Relaxed structures: F-43m ZnSe(110) on Pm-3m BaSnO3(100)

3 cells of ZnSe(110) on 4 of BaSnO3(100), with [001] along [011]; the film is strained by +3.3% and −2.6% in the plane and −0.7% along its normal. The learned potential PET-MAD placed the film on the substrate, for up to three pairs of terminations. DFT then relaxed up to 6 Å on each side of the interface, with the rest of the substrate held and the rest of the film rigid, and the same atoms of each slab alone.

The interface (20 Ba, 60 O, 30 Se, 20 Sn and 30 Zn atoms), relaxed in r2SCAN+rVV10:
160
Lattice="4.1233 4.1233 0 -8.2465 8.2465 0 0 0 53.76" pbc="T T F"
O 2.059 2.06 7.447
O -2.065 6.183 7.447
O 2.059 6.183 7.447
O -2.065 10.307 7.447
Ba -4.122 4.122 7.571
Ba 0.001 4.122 7.571
Ba -8.245 8.245 7.571
Ba -4.122 8.245 7.571
O 0 2.06 9.507
Sn 2.06 2.059 9.486
O -2.061 4.122 9.507
O 2.062 4.122 9.507
O -4.123 6.183 9.507
Sn -2.063 6.183 9.486
O 0 6.183 9.507
Sn 2.061 6.183 9.486
O -6.184 8.245 9.507
O -2.061 8.245 9.507
O -4.123 10.306 9.507
Sn -2.063 10.306 9.486
O -2.063 2.062 11.556
O 2.061 2.062 11.556
Ba -0.003 4.12 11.585
Ba 4.121 4.12 11.585
O -6.186 6.185 11.556
O -2.063 6.185 11.556
Ba -4.126 8.244 11.585
Ba -0.002 8.244 11.585
Sn -2.062 2.062 13.62
O 0 2.062 13.62
Sn 2.062 2.062 13.62
O -2.062 4.123 13.62
O 2.062 4.123 13.62
Sn -6.185 6.185 13.62
O -4.123 6.185 13.62
Sn -2.062 6.185 13.62
O 0 6.185 13.62
O -6.185 8.246 13.62
O -2.062 8.246 13.62
O -4.123 10.308 13.62
Ba 0 0 15.681
O -2.062 2.062 15.681
O 2.062 2.062 15.681
Ba -4.123 4.123 15.681
Ba 0 4.123 15.681
O -6.185 6.185 15.681
O -2.062 6.185 15.681
Ba -4.123 8.246 15.681
Sn -2.062 2.062 17.743
O 0 2.062 17.743
Sn 2.062 2.062 17.743
O -2.062 4.123 17.743
O 2.062 4.123 17.743
Sn -6.185 6.185 17.743
O -4.123 6.185 17.743
Sn -2.062 6.185 17.743
O 0 6.185 17.743
O -6.185 8.246 17.743
O -2.062 8.246 17.743
O -4.123 10.308 17.743
Ba 0 0 19.805
O -2.062 2.062 19.805
O 2.062 2.062 19.805
Ba -4.123 4.123 19.805
Ba 0 4.123 19.805
O -6.185 6.185 19.805
O -2.062 6.185 19.805
Ba -4.123 8.246 19.805
O 2.064 4.111 21.789
Sn -2.059 6.2 21.834
O 0.005 6.189 21.792
O -2.07 8.262 21.752
O -4.126 10.305 21.84
O 0.012 2.036 21.899
Sn 2.068 2.07 21.89
O -2.056 4.123 21.911
O -4.143 6.198 21.893
Sn 2.061 6.17 21.864
Sn -2.076 10.294 21.878
O -6.19 8.24 21.976
O -2.015 6.422 23.829
Ba 0.031 4.113 23.902
O 2.005 5.999 23.91
Ba -0.009 8.242 23.865
Ba -4.149 8.26 23.932
O 2.192 2.217 24.008
Ba 4.11 4.114 23.96
O -2.199 10.113 24.015
O -2.078 4.169 25.545
O -0.068 2.058 25.679
O -4.049 6.2 25.686
O -6.193 8.226 25.702
Sn -2.037 6.139 25.811
O -0.004 6.103 25.807
Sn -2.09 2.175 25.95
Sn -6.059 6.211 26.046
Sn 1.948 1.984 26.069
O -1.823 8.096 26.394
O 1.953 4.05 26.506
O -4.154 10.228 26.479
Zn -0.808 7.917 28.114
Zn 2.101 4.607 28.407
Zn -3.829 10.667 28.393
Se 0.417 0.724 28.454
Se -2.654 2.958 28.457
Se -5.528 6.073 28.617
Se -1.848 6.675 30.113
Zn -1.498 4.253 30.211
Se 0.901 3.891 30.362
Zn -4.192 7.172 30.355
Se -4.648 9.532 30.374
Zn 1.191 1.489 30.542
Se -2.546 3.311 32.248
Zn -0.863 7.677 32.192
Zn 1.869 5.029 32.29
Se -5.248 6.01 32.263
Zn -3.526 10.472 32.314
Se 0.139 0.477 32.413
Zn 1.228 1.547 34.261
Se 0.898 3.966 34.262
Zn -1.52 4.296 34.261
Se -1.85 6.715 34.262
Zn -4.269 7.045 34.261
Se -4.599 9.464 34.262
Se 0.211 0.53 36.244
Se -2.538 3.279 36.244
Zn 1.916 4.984 36.243
Se -5.287 6.027 36.244
Zn -0.833 7.732 36.243
Zn -3.582 10.481 36.243
Zn 1.228 1.547 38.225
Se 0.898 3.966 38.226
Zn -1.52 4.296 38.225
Se -1.85 6.715 38.226
Zn -4.269 7.045 38.225
Se -4.599 9.464 38.226
Se 0.211 0.53 40.208
Se -2.538 3.279 40.208
Zn 1.916 4.984 40.207
Se -5.287 6.027 40.208
Zn -0.833 7.732 40.207
Zn -3.582 10.481 40.207
Zn 1.241 1.552 42.159
Se 0.915 3.976 42.204
Zn -1.508 4.301 42.159
Se -1.834 6.725 42.204
Zn -4.257 7.05 42.159
Se -4.583 9.474 42.204
Se 0.213 0.522 44.145
Se -2.536 3.271 44.145
Se -5.284 6.02 44.145
Zn 1.913 4.971 44.249
Zn -0.836 7.72 44.249
Zn -3.585 10.469 44.249
Zn 1.528 1.834 45.641
Zn -1.221 4.583 45.641
Zn -3.97 7.332 45.641
Se 0.985 4.039 46.29
Se -1.764 6.788 46.29
Se -4.512 9.537 46.29

The strained slab of F-43m ZnSe(110) alone (30 Se and 30 Zn atoms), relaxed in r2SCAN+rVV10:
60
Lattice="4.1233 4.1233 0 -8.2465 8.2465 0 0 0 32" pbc="T T F"
Se 0.271 0.601 6.945
Se -2.477 3.35 6.944
Se -5.226 6.099 6.944
Zn 2.19 5.268 7.593
Zn -0.559 8.017 7.593
Zn -3.308 10.767 7.594
Zn 1.2 1.533 8.985
Zn -1.549 4.282 8.985
Zn -4.298 7.03 8.985
Se 0.874 3.956 9.091
Se -1.874 6.705 9.091
Se -4.623 9.453 9.091
Se 0.202 0.538 11.031
Se -2.546 3.286 11.03
Se -5.296 6.035 11.031
Zn 1.902 4.986 11.075
Zn -0.846 7.735 11.076
Zn -3.596 10.484 11.076
Zn 1.2 1.543 13.028
Se 0.87 3.961 13.028
Zn -1.548 4.292 13.028
Se -1.878 6.71 13.028
Zn -4.297 7.041 13.028
Se -4.627 9.459 13.028
Se 0.183 0.525 15.01
Se -2.566 3.274 15.01
Zn 1.888 4.979 15.01
Se -5.314 6.023 15.01
Zn -0.861 7.728 15.01
Zn -3.61 10.477 15.01
Zn 1.2 1.543 16.991
Se 0.87 3.961 16.992
Zn -1.548 4.292 16.991
Se -1.878 6.71 16.992
Zn -4.297 7.041 16.991
Se -4.627 9.459 16.992
Se 0.183 0.525 18.974
Se -2.566 3.274 18.974
Zn 1.888 4.979 18.973
Se -5.314 6.023 18.974
Zn -0.861 7.728 18.973
Zn -3.61 10.477 18.973
Zn 1.213 1.548 20.925
Zn -1.536 4.297 20.925
Zn -4.285 7.046 20.925
Se 0.887 3.971 20.971
Se -1.862 6.72 20.971
Se -4.611 9.469 20.971
Se 0.185 0.518 22.911
Se -2.563 3.267 22.911
Se -5.312 6.016 22.911
Zn 1.885 4.967 23.016
Zn -0.864 7.715 23.016
Zn -3.613 10.464 23.016
Zn 1.5 1.829 24.407
Zn -1.249 4.578 24.407
Zn -3.998 7.327 24.407
Se 0.957 4.035 25.056
Se -1.792 6.784 25.056
Se -4.54 9.533 25.056

The interface (20 Ba, 60 O, 30 Se, 20 Sn and 30 Zn atoms), relaxed in r2SCAN+rVV10:
160
Lattice="4.1233 4.1233 0 -8.2465 8.2465 0 0 0 53.76" pbc="T T F"
O -0.001 2.059 7.226
Sn 2.06 2.06 7.245
O -2.059 4.122 7.226
O 2.064 4.122 7.226
O -4.124 6.182 7.226
Sn -2.063 6.184 7.245
O -0.001 6.182 7.226
Sn 2.06 6.184 7.245
O -6.182 8.245 7.226
O -2.059 8.245 7.226
O -4.124 10.306 7.226
Sn -2.063 10.307 7.245
Ba -0.002 4.12 9.217
Ba -4.125 8.243 9.217
Ba -0.002 8.243 9.217
Ba -4.125 12.366 9.217
O 2.062 2.061 9.271
O -2.062 6.184 9.271
O 2.062 6.184 9.271
O -2.062 10.307 9.271
O 0.001 2.061 11.327
O -2.059 4.122 11.328
O 2.064 4.122 11.328
O -4.122 6.184 11.327
Sn -2.061 6.183 11.333
O 0.001 6.184 11.327
Sn 2.062 6.183 11.333
O -6.183 8.245 11.328
O -2.059 8.245 11.328
Sn -6.184 10.306 11.333
O -4.123 10.308 11.327
Sn -2.061 10.306 11.333
Ba 0 0 13.388
O -2.062 2.062 13.388
O 2.062 2.062 13.388
Ba -4.123 4.123 13.388
Ba 0 4.123 13.388
O -6.185 6.185 13.388
O -2.062 6.185 13.388
Ba -4.123 8.246 13.388
Sn -2.062 2.062 15.449
O 0 2.062 15.449
Sn 2.062 2.062 15.449
O -2.062 4.123 15.449
O 2.062 4.123 15.449
Sn -6.185 6.185 15.449
O -4.123 6.185 15.449
Sn -2.062 6.185 15.449
O 0 6.185 15.449
O -6.185 8.246 15.449
O -2.062 8.246 15.449
O -4.123 10.308 15.449
Ba 0 0 17.511
O -2.062 2.062 17.511
O 2.062 2.062 17.511
Ba -4.123 4.123 17.511
Ba 0 4.123 17.511
O -6.185 6.185 17.511
O -2.062 6.185 17.511
Ba -4.123 8.246 17.511
Sn -2.062 2.062 19.573
O 0 2.062 19.573
Sn 2.062 2.062 19.573
O -2.062 4.123 19.573
O 2.062 4.123 19.573
Sn -6.185 6.185 19.573
O -4.123 6.185 19.573
Sn -2.062 6.185 19.573
O 0 6.185 19.573
O -6.185 8.246 19.573
O -2.062 8.246 19.573
O -4.123 10.308 19.573
O 2.083 2.086 21.646
Ba 0.004 4.122 21.614
Ba 4.123 4.123 21.625
O 2.092 6.107 21.644
O -2.034 6.211 21.597
Ba -4.124 8.25 21.613
Ba -0.002 8.243 21.613
O -2.139 10.335 21.642
O -2.051 4.122 23.546
O -4.124 6.194 23.543
Sn -2.068 6.178 23.649
O -2.072 8.246 23.649
O 0.031 2.047 23.73
Sn -2.059 2.068 23.712
Sn -6.178 6.186 23.707
O 0 6.172 23.651
O -6.199 8.276 23.719
Sn -6.191 10.301 23.731
O 2.066 4.087 23.835
O -4.158 10.311 23.827
Ba -4.114 4.135 25.627
Ba -0.102 4.192 25.639
Ba -4.059 8.143 25.63
O -2.046 2.203 25.701
O -2.129 6.118 25.664
O -6.044 6.206 25.696
Ba -8.237 8.251 25.723
O -6.296 10.175 26.035
Zn -6.068 10.38 27.939
Se 1.719 4.459 28.508
Se -3.741 9.906 28.507
Se -1.054 7.132 28.639
Zn -0.455 4.935 29.281
Zn -3.255 7.73 29.27
Se -7.19 9.245 30.299
Zn 2.788 5.244 30.537
Zn -2.945 10.974 30.533
Zn -0.055 8.132 30.608
Se -1.788 3.574 30.662
Se -4.614 6.399 30.658
Zn -6.311 10.12 32.439
Se 1.685 4.321 32.536
Se -3.863 9.871 32.535
Zn -0.726 4.671 32.593
Se -1.102 7.085 32.571
Zn -3.517 7.459 32.59
Se -1.781 3.654 34.523
Zn 2.672 5.359 34.523
Se -4.53 6.403 34.523
Zn -0.076 8.107 34.523
Se -7.279 9.151 34.523
Zn -2.825 10.856 34.523
Se 1.655 4.341 36.505
Zn -0.764 4.671 36.504
Se -1.094 7.09 36.505
Zn -3.513 7.42 36.504
Se -3.843 9.839 36.505
Zn -6.261 10.169 36.504
Se -1.781 3.654 38.487
Zn 2.672 5.359 38.486
Se -4.53 6.403 38.487
Zn -0.076 8.107 38.486
Se -7.279 9.151 38.487
Zn -2.825 10.856 38.486
Se 1.655 4.341 40.469
Zn -0.764 4.671 40.468
Se -1.094 7.09 40.469
Zn -3.513 7.42 40.468
Se -3.843 9.839 40.469
Zn -6.261 10.169 40.468
Zn 2.685 5.364 42.42
Zn -0.064 8.113 42.42
Zn -2.813 10.861 42.42
Se -1.764 3.664 42.465
Se -4.513 6.413 42.465
Se -7.262 9.162 42.465
Se 1.657 4.334 44.406
Se -1.092 7.082 44.406
Se -3.841 9.831 44.406
Zn -0.767 4.659 44.511
Zn -3.515 7.408 44.511
Zn -6.264 10.157 44.511
Zn -1.151 1.522 45.902
Zn -3.9 4.271 45.902
Zn -6.649 7.02 45.902
Se -1.694 3.727 46.551
Se -4.443 6.476 46.551
Se -7.192 9.225 46.551
